Relaxed crystal structures

Mo2Be6C5 (R-3m), relaxed in r2SCAN:
{"group": "R-3m", "cell": {"a": 3.004, "c": 38.678}, "sites": [["Mo", "6c", 0, 0, 0.4329], ["C", "3a", 0, 0, 0], ["C", "6c", 0, 0, 0.2697], ["C", "6c", 0, 0, 0.1979], ["Be", "6c", 0, 0, 0.0494], ["Be", "6c", 0, 0, 0.3172], ["Be", "6c", 0, 0, 0.1498]]}

Ba2C3 (C2/m), relaxed in r2SCAN:
{"group": "C2/m", "cell": {"a": 6.208, "b": 6.061, "c": 7.309, "beta": 130.88}, "sites": [["Ba", "4i", 0.5909, 0, 0.2752], ["C", "2a", 0, 0, 0], ["C", "4i", 0.0443, 0, 0.2052]]}

Ba2C3 (C2/m), relaxed in r2SCAN:
{"group": "C2/m", "cell": {"a": 9.703, "b": 4.518, "c": 6.894, "beta": 128.95}, "sites": [["Ba", "4i", 0.2571, 0, 0.748], ["C", "2a", 0, 0, 0], ["C", "4i", 0.0288, 0, 0.2155]]}

Ba4GeC3 (C2/m), relaxed in r2SCAN:
{"group": "C2/m", "cell": {"a": 8.174, "b": 7.744, "c": 7.966, "beta": 104.32}, "sites": [["Ba", "8j", 0.1978, 0.252, 0.7379], ["Ge", "2a", 0, 0, 0], ["C", "2d", 0, 0.5, 0.5], ["C", "4i", 0.3826, 0, 0.5888]]}

Ba4SnC3 (C2/m), relaxed in r2SCAN:
{"group": "C2/m", "cell": {"a": 8.405, "b": 7.862, "c": 8.092, "beta": 103.74}, "sites": [["Ba", "8j", 0.1959, 0.2516, 0.7281], ["Sn", "2a", 0, 0, 0], ["C", "2d", 0, 0.5, 0.5], ["C", "4i", 0.3814, 0, 0.5832]]}

RbCuC2 (P4/mmm), relaxed in r2SCAN:
{"group": "P4/mmm", "cell": {"a": 4.504, "c": 4.905}, "sites": [["Rb", "1d", 0.5, 0.5, 0.5], ["Cu", "1a", 0, 0, 0], ["C", "2g", 0, 0, 0.3729]]}

Ba4PbC3 (C2/m), relaxed in r2SCAN:
{"group": "C2/m", "cell": {"a": 8.439, "b": 7.872, "c": 8.111, "beta": 103.7}, "sites": [["Ba", "8j", 0.1959, 0.2515, 0.7264], ["Pb", "2a", 0, 0, 0], ["C", "2d", 0, 0.5, 0.5], ["C", "4i", 0.3816, 0, 0.5827]]}

Ba4SnC3 (P21/m), relaxed in r2SCAN:
{"group": "P2_1/m", "cell": {"a": 10.12, "b": 4.883, "c": 9.873, "beta": 82.64}, "sites": [["Ba", "2e", 0.6646, 0.25, 0.0294], ["Ba", "2e", 0.1593, 0.25, 0.3923], ["Ba", "2e", 0.5018, 0.25, 0.6745], ["Ba", "2e", 0.0418, 0.25, 0.8371], ["Sn", "2e", 0.7625, 0.25, 0.3806], ["C", "2e", 0.2777, 0.25, 0.1179], ["C", "2e", 0.1577, 0.25, 0.0764], ["C", "2e", 0.3978, 0.25, 0.1592]]}

Ba4SnC3 (C2/m), relaxed in r2SCAN:
{"group": "C2/m", "cell": {"a": 11.421, "b": 5.511, "c": 12.259, "beta": 135.97}, "sites": [["Ba", "4i", 0.7192, 0, 0.0877], ["Ba", "4i", 0.2272, 0, 0.3553], ["Sn", "2c", 0, 0, 0.5], ["C", "2a", 0, 0, 0], ["C", "4i", 0.9116, 0, 0.0329]]}
